Relaxed structures: Fd-3m ScNi2(111) on P-3m1 La2O2Se(0001)

3 cells of ScNi2(111) on 4 of La2O2Se(0001), with [11-2] along [11-20]; the film is strained by −2.7% and −2.7% in the plane and +2.1% along its normal. The learned potential PET-MAD placed the film on the substrate, for up to three pairs of terminations. DFT then relaxed up to 6 Å on each side of the interface, with the rest of the substrate held and the rest of the film rigid, and the same atoms of each slab alone.

The interface (24 La, 36 Ni, 24 O, 18 Sc and 12 Se atoms), relaxed in r2SCAN+rVV10:
114
Lattice="8.148 0 0 -4.074 7.0564 0 0 0 46.08" pbc="T T F"
O -0.002 2.351 7.054
O 4.072 2.351 7.054
O -2.039 5.879 7.054
O 2.035 5.879 7.054
La 2.034 1.176 7.599
La 6.108 1.176 7.599
La -0.003 4.704 7.599
La 4.071 4.704 7.599
Se -0.001 0.003 9.679
Se 4.073 0.003 9.679
Se -2.038 3.531 9.679
Se 2.036 3.531 9.679
La 0 2.352 11.752
La 4.074 2.352 11.752
La -2.037 5.88 11.752
La 2.037 5.88 11.752
O 2.037 1.176 12.383
O 6.111 1.176 12.383
O 0 4.704 12.383
O 4.074 4.704 12.383
O 0 2.352 14.153
O 4.074 2.352 14.153
O -2.037 5.88 14.153
O 2.037 5.88 14.153
La 2.037 1.176 14.783
La 6.111 1.176 14.783
La 0 4.704 14.783
La 4.074 4.704 14.783
Se 0 0 16.844
Se 4.074 0 16.844
Se -2.037 3.528 16.844
Se 2.037 3.528 16.844
La 0 2.352 18.905
La 4.074 2.352 18.905
La -2.037 5.88 18.905
La 2.037 5.88 18.905
O 2.037 1.176 19.535
O 6.111 1.176 19.535
O 0 4.704 19.535
O 4.074 4.704 19.535
O 0 2.352 21.305
O 4.074 2.352 21.305
O -2.037 5.88 21.305
O 2.037 5.88 21.305
La 2.036 1.174 21.934
La 6.116 1.178 21.935
La -0.005 4.71 21.934
La 4.068 4.703 21.934
Se 4.062 0.047 24
Se 2.007 3.489 24.001
Se 6.088 3.554 23.99
Se -4.019 7.036 23.996
La -0.176 2.236 26.003
La 2.042 5.857 26.032
La 4.029 2.524 26.074
La -1.808 5.85 26.11
O 5.957 1.147 26.568
O 0.135 4.546 26.647
O 4.161 4.87 26.589
O 3.478 0.324 27.728
Ni 1.829 1.456 28.044
Sc 5.286 1.008 28.507
Sc 0.465 3.981 28.598
Sc 4.333 5.301 28.577
Ni 6.064 3.5 29.249
Ni 2.06 5.838 29.342
Sc -1.056 6.393 29.553
Sc -0.155 1.153 29.701
Sc 3.12 3.036 29.809
Ni 5.404 2.284 31.174
Ni -0.705 3.485 31.179
Ni 1.331 4.638 31.221
Ni 5.397 4.652 31.216
Ni 1.329 7.013 31.204
Ni 3.376 5.824 31.278
Ni 3.362 1.104 31.371
Ni 1.332 2.288 31.39
Ni -2.752 7.001 31.359
Sc -0.676 5.791 32.604
Sc 7.39 1.141 32.668
Sc 3.4 3.518 32.716
Ni 4.766 1.134 33.273
Ni 0.626 3.513 33.273
Ni 4.731 5.808 33.282
Sc 2.011 1.106 33.798
Sc 6.098 3.487 33.772
Sc 1.999 5.84 33.776
Ni 6.09 1.137 35.258
Ni -0.016 2.316 35.26
Ni 4.059 2.31 35.261
Ni 2.016 3.489 35.258
Ni -0.015 4.662 35.261
Ni 4.058 4.668 35.26
Ni -2.058 5.841 35.258
Ni -0.016 7.02 35.26
Ni 4.059 7.014 35.261
Sc 2.018 1.136 36.775
Sc 6.092 3.488 36.775
Sc 2.018 5.84 36.775
Ni 7.45 1.137 37.224
Ni 3.376 3.489 37.224
Ni -0.698 5.841 37.224
Sc 4.734 1.135 37.982
Sc 0.659 3.487 37.982
Sc 4.734 5.84 37.982
Ni 0.672 1.133 39.147
Ni 2.689 2.3 39.146
Ni 6.765 2.32 39.149
Ni 4.746 3.485 39.147
Ni -1.385 4.652 39.146
Ni 2.691 4.673 39.149
Ni 0.672 5.837 39.147
Ni -1.383 7.025 39.149
Ni 2.689 7.004 39.146

The strained slab of Fd-3m ScNi2(111) alone (36 Ni and 18 Sc atoms), relaxed in r2SCAN+rVV10:
54
Lattice="8.148 0 0 -4.074 7.0564 0 0 0 24" pbc="T T F"
Sc 4.709 1.135 6.705
Sc 0.631 3.487 6.704
Sc 4.708 5.837 6.703
Ni 1.992 1.136 7.333
Ni 6.067 3.489 7.334
Ni 1.993 5.84 7.333
Sc 7.426 1.135 7.932
Sc 3.349 3.489 7.931
Sc -0.724 5.842 7.932
Ni 3.368 1.152 9.318
Ni 1.318 2.336 9.317
Ni 5.393 2.322 9.325
Ni -0.706 3.504 9.317
Ni 1.319 4.675 9.326
Ni 5.391 4.688 9.317
Ni 3.369 5.856 9.318
Ni -2.755 7.026 9.327
Ni 1.318 7.04 9.317
Sc 7.437 1.158 10.843
Sc 3.363 3.51 10.842
Sc -0.711 5.862 10.843
Ni 4.718 1.153 11.347
Ni 0.644 3.505 11.347
Ni 4.718 5.857 11.347
Sc 2.002 1.153 11.847
Sc 6.076 3.505 11.848
Sc 2.002 5.856 11.847
Ni 6.077 1.159 13.339
Ni -0.03 2.338 13.342
Ni 4.046 2.332 13.342
Ni 2.002 3.512 13.339
Ni -0.028 4.684 13.342
Ni 4.045 4.69 13.342
Ni -2.072 5.864 13.339
Ni -0.029 7.042 13.342
Ni 4.046 7.037 13.342
Sc 2.005 1.158 14.856
Sc 6.079 3.51 14.856
Sc 2.005 5.862 14.856
Ni 7.437 1.159 15.306
Ni 3.363 3.511 15.306
Ni -0.711 5.863 15.306
Sc 4.72 1.157 16.063
Sc 0.646 3.51 16.063
Sc 4.72 5.862 16.063
Ni 0.659 1.155 17.229
Ni 2.676 2.322 17.228
Ni 6.751 2.343 17.23
Ni 4.733 3.507 17.229
Ni -1.398 4.674 17.228
Ni 2.677 4.695 17.23
Ni 0.659 5.859 17.229
Ni -1.397 7.047 17.23
Ni 2.676 7.026 17.228

The interface (24 La, 36 Ni, 24 O, 18 Sc and 12 Se atoms), relaxed in r2SCAN+rVV10:
114
Lattice="8.148 0 0 -4.074 7.0564 0 0 0 46.08" pbc="T T F"
O -0.002 2.351 6.957
O 4.072 2.351 6.957
O -2.039 5.879 6.957
O 2.035 5.879 6.957
La 2.034 1.176 7.502
La 6.108 1.176 7.502
La -0.003 4.704 7.502
La 4.071 4.704 7.502
Se -0.001 0.003 9.582
Se 4.073 0.003 9.582
Se -2.038 3.531 9.582
Se 2.036 3.531 9.582
La 0 2.352 11.656
La 4.074 2.352 11.656
La -2.037 5.88 11.656
La 2.037 5.88 11.656
O 2.037 1.176 12.286
O 6.111 1.176 12.286
O 0 4.704 12.286
O 4.074 4.704 12.286
O 0 2.352 14.056
O 4.074 2.352 14.056
O -2.037 5.88 14.056
O 2.037 5.88 14.056
La 2.037 1.176 14.686
La 6.111 1.176 14.686
La 0 4.704 14.686
La 4.074 4.704 14.686
Se 0 0 16.747
Se 4.074 0 16.747
Se -2.037 3.528 16.747
Se 2.037 3.528 16.747
La 0 2.352 18.808
La 4.074 2.352 18.808
La -2.037 5.88 18.808
La 2.037 5.88 18.808
O 2.037 1.176 19.438
O 6.111 1.176 19.438
O 0 4.704 19.438
O 4.074 4.704 19.438
O 0 2.352 21.208
O 4.074 2.352 21.208
O -2.037 5.88 21.208
O 2.037 5.88 21.208
La 2.036 1.176 21.838
La 6.109 1.176 21.838
La -0.001 4.705 21.838
La 4.073 4.705 21.84
Se -0.003 0.029 23.893
Se 4.072 -0.001 23.904
Se -2.013 3.514 23.893
Se 2.01 3.512 23.892
La 4.074 2.395 25.937
La -2.081 5.859 25.939
La 2.074 5.852 25.936
La 0 2.35 25.994
O 4.069 4.703 26.321
O 2.035 1.187 26.521
O 6.117 1.17 26.518
O -0.016 4.696 26.516
Ni 2.017 1.145 28.431
Ni 6.078 1.21 28.421
Ni 0.036 4.703 28.42
Ni 4.048 7.026 28.743
Ni 2.08 3.539 28.752
Ni 6.086 3.568 28.75
Ni -2.034 5.835 28.85
Ni 4.027 2.38 28.858
Ni 2.071 5.916 28.855
Sc 4.066 0.001 29.848
Sc -0.002 2.351 29.803
Sc 4.071 4.713 29.998
Ni 1.388 0.118 30.624
Ni 5.516 2.261 30.626
Ni 1.23 4.683 30.626
Sc 6.791 0.029 31.136
Sc 2.69 2.347 31.139
Sc -1.343 4.693 31.134
Ni 2.717 0.006 32.626
Ni 0.674 1.189 32.646
Ni 4.75 1.181 32.634
Ni 4.749 3.534 32.582
Ni 2.711 4.71 32.583
Ni -3.397 5.889 32.593
Ni 0.675 5.89 32.631
Ni -1.356 2.362 32.651
Ni 0.673 3.533 32.652
Sc 6.792 0.016 34.102
Sc 2.718 2.368 34.102
Sc -1.356 4.72 34.102
Ni 4.075 0.014 34.635
Ni 0.001 2.366 34.635
Ni 4.075 4.719 34.635
Sc 1.359 0.015 35.124
Sc 5.433 2.367 35.124
Sc 1.359 4.719 35.124
Ni -0.675 1.192 36.65
Ni 3.4 1.185 36.649
Ni -0.674 3.537 36.649
Ni 3.399 3.545 36.65
Ni -0.675 5.897 36.65
Ni 3.4 5.889 36.649
Ni 5.427 0.013 36.651
Ni 1.354 2.366 36.651
Ni -2.721 4.718 36.651
Sc 1.363 0.012 38.046
Sc 5.437 2.364 38.046
Sc 1.363 4.716 38.046
Ni 6.796 0.011 38.634
Ni 2.722 2.363 38.634
Ni -1.352 4.715 38.634
Sc 4.08 0.009 39.21
Sc 0.005 2.361 39.21
Sc 4.08 4.714 39.21

The strained slab of Fd-3m ScNi2(111) alone (36 Ni and 18 Sc atoms), relaxed in r2SCAN+rVV10:
54
Lattice="8.148 0 0 -4.074 7.0564 0 0 0 24" pbc="T T F"
Ni 2.025 1.178 6.741
Ni 6.099 1.162 6.746
Ni 4.048 2.347 6.745
Ni 2.025 3.514 6.746
Ni 6.099 3.53 6.741
Ni -0.026 4.699 6.745
Ni -2.049 5.867 6.746
Ni 2.025 5.883 6.741
Ni 4.048 7.051 6.745
Sc -0.018 2.345 7.914
Sc 4.056 4.698 7.914
Sc -0.018 7.05 7.914
Ni 5.416 2.349 8.657
Ni 1.342 4.701 8.657
Ni -2.732 7.053 8.657
Sc 2.698 2.346 9.149
Sc -1.376 4.698 9.149
Sc 2.698 7.05 9.149
Ni 0.662 1.173 10.646
Ni 4.737 1.173 10.649
Ni 6.774 2.348 10.645
Ni 0.663 3.525 10.649
Ni 4.736 3.525 10.646
Ni 2.7 4.7 10.645
Ni 0.662 5.877 10.646
Ni 4.737 5.878 10.649
Ni -1.374 7.052 10.645
Sc 6.777 0.004 12.12
Sc 2.703 2.356 12.12
Sc -1.371 4.708 12.12
Ni 4.06 0.002 12.653
Ni -0.014 2.354 12.653
Ni 4.06 4.706 12.653
Sc 1.345 0.003 13.142
Sc 5.418 2.355 13.142
Sc 1.344 4.707 13.142
Ni 5.413 0.001 14.669
Ni 3.385 1.173 14.667
Ni 7.458 1.18 14.668
Ni 1.339 2.353 14.669
Ni -0.689 3.525 14.667
Ni 3.384 3.532 14.668
Ni 5.413 4.705 14.669
Ni -0.69 5.885 14.668
Ni 3.385 5.877 14.667
Sc 1.348 0 16.064
Sc 5.422 2.352 16.064
Sc 1.348 4.704 16.064
Ni 2.708 2.351 16.652
Ni -1.366 4.703 16.652
Ni 2.708 7.055 16.652
Sc -0.009 2.349 17.228
Sc 4.065 4.701 17.228
Sc -0.009 7.053 17.228

The interface (24 La, 36 Ni, 24 O, 18 Sc and 12 Se atoms), relaxed in r2SCAN+rVV10:
114
Lattice="8.148 0 0 -4.074 7.0564 0 0 0 46.08" pbc="T T F"
O -0.002 2.351 6.543
O 4.072 2.351 6.543
O -2.039 5.879 6.543
O 2.035 5.879 6.543
La 2.034 1.176 7.087
La 6.108 1.176 7.087
La -0.003 4.704 7.087
La 4.071 4.704 7.087
Se -0.001 0.003 9.168
Se 4.073 0.003 9.168
Se -2.038 3.531 9.168
Se 2.036 3.531 9.168
La 0 2.352 11.241
La 4.074 2.352 11.241
La -2.037 5.88 11.241
La 2.037 5.88 11.241
O 2.037 1.176 11.871
O 6.111 1.176 11.871
O 0 4.704 11.871
O 4.074 4.704 11.871
O 0 2.352 13.641
O 4.074 2.352 13.641
O -2.037 5.88 13.641
O 2.037 5.88 13.641
La 2.037 1.176 14.271
La 6.111 1.176 14.271
La 0 4.704 14.271
La 4.074 4.704 14.271
Se 0 0 16.332
Se 4.074 0 16.332
Se -2.037 3.528 16.332
Se 2.037 3.528 16.332
La 0 2.352 18.393
La 4.074 2.352 18.393
La -2.037 5.88 18.393
La 2.037 5.88 18.393
O 2.037 1.176 19.024
O 6.111 1.176 19.024
O 0 4.704 19.024
O 4.074 4.704 19.024
O 0 2.352 20.794
O 4.074 2.352 20.794
O -2.037 5.88 20.794
O 2.037 5.88 20.794
La 2.033 1.178 21.416
La 6.114 1.18 21.418
La -0.009 4.712 21.417
La 4.067 4.7 21.417
Se 4.107 0.023 23.475
Se 1.992 3.553 23.473
Se 4.072 7.012 23.474
Se 6.108 3.532 23.558
La 3.919 2.478 25.548
La 2.033 5.88 25.535
La -0.033 2.156 25.552
La -1.853 5.95 25.565
O 2.034 1.177 25.871
O 5.77 1.116 26.233
O 0.217 4.451 26.231
O 4.173 5.029 26.23
Sc 5.297 1.115 28.233
Sc 0.444 4.04 28.234
Sc 4.398 5.415 28.236
Ni 0.655 1.18 29.559
Ni 2.697 2.348 29.557
Ni -1.47 4.758 29.648
Ni -1.388 7.05 29.566
Ni -1.279 2.392 29.672
Ni 4.725 3.41 29.653
Ni 2.616 4.647 29.702
Ni 0.637 5.968 29.711
Ni 2.773 7.014 29.699
Sc 4.707 1.192 31.15
Sc -3.394 5.904 31.149
Sc 0.665 3.509 31.154
Ni 2.016 1.185 31.553
Ni 6.088 3.542 31.63
Ni 2.019 5.887 31.662
Sc 7.449 1.177 32.183
Sc 3.37 3.53 32.178
Sc -0.701 5.889 32.182
Ni 1.344 0.018 33.627
Ni 5.412 0.013 33.647
Ni 3.371 1.189 33.627
Ni 1.342 2.358 33.629
Ni 5.413 2.367 33.637
Ni -0.697 3.537 33.636
Ni 1.341 4.716 33.648
Ni 5.417 4.719 33.637
Ni 3.38 5.894 33.643
Sc 7.455 1.196 35.142
Sc 3.381 3.548 35.142
Sc -0.693 5.9 35.142
Ni 4.738 1.196 35.636
Ni 0.664 3.548 35.636
Ni 4.738 5.901 35.636
Sc 2.023 1.196 36.188
Sc 6.097 3.548 36.188
Sc 2.023 5.9 36.188
Ni -0.008 0.022 37.615
Ni 4.057 0.023 37.616
Ni 6.096 1.191 37.617
Ni -0.017 2.375 37.616
Ni 4.066 2.374 37.615
Ni 2.022 3.543 37.617
Ni -0.008 4.727 37.615
Ni 4.057 4.728 37.616
Ni -2.052 5.895 37.617
Sc 2.027 1.194 39.185
Sc -2.047 3.546 39.185
Sc 2.027 5.898 39.185
Ni -0.689 1.198 39.526
Ni 3.385 3.551 39.526
Ni -0.689 5.903 39.526

The strained slab of Fd-3m ScNi2(111) alone (36 Ni and 18 Sc atoms), relaxed in r2SCAN+rVV10:
54
Lattice="8.148 0 0 -4.074 7.0564 0 0 0 25.6" pbc="T T F"
Sc 4.724 1.175 7.188
Sc 0.649 3.527 7.188
Sc 4.725 5.879 7.188
Ni 6.764 0.007 8.528
Ni 0.632 1.173 8.541
Ni 6.769 2.335 8.543
Ni 2.69 2.36 8.528
Ni 4.706 3.525 8.541
Ni -1.384 4.712 8.528
Ni 2.695 4.687 8.543
Ni 0.632 5.877 8.541
Ni -1.379 7.039 8.543
Sc 4.724 1.179 10.045
Sc 0.651 3.531 10.045
Sc 4.724 5.883 10.045
Ni 2.009 1.181 10.506
Ni 6.083 3.533 10.506
Ni 2.009 5.885 10.506
Sc 7.438 1.175 11.07
Sc 3.364 3.528 11.07
Sc -0.71 5.88 11.07
Ni 1.331 0.006 12.527
Ni 5.404 0.001 12.53
Ni 3.364 1.179 12.529
Ni 1.33 2.353 12.53
Ni 5.405 2.358 12.527
Ni -0.71 3.531 12.529
Ni 1.331 4.711 12.527
Ni 5.404 4.706 12.53
Ni 3.364 5.884 12.529
Sc 7.443 1.184 14.031
Sc 3.369 3.536 14.031
Sc -0.705 5.889 14.031
Ni 4.725 1.184 14.526
Ni 0.651 3.537 14.526
Ni 4.725 5.889 14.526
Sc 2.011 1.184 15.077
Sc 6.085 3.536 15.077
Sc 2.011 5.888 15.077
Ni 4.044 0.011 16.506
Ni 8.127 0.011 16.505
Ni 6.084 1.179 16.506
Ni -0.03 2.364 16.506
Ni 4.053 2.363 16.505
Ni 2.01 3.531 16.506
Ni -0.021 4.715 16.505
Ni 4.045 4.716 16.506
Ni -2.065 5.883 16.506
Sc 2.014 1.182 18.074
Sc 6.088 3.534 18.074
Sc 2.014 5.886 18.074
Ni 7.447 1.187 18.415
Ni 3.373 3.539 18.415
Ni -0.701 5.891 18.415
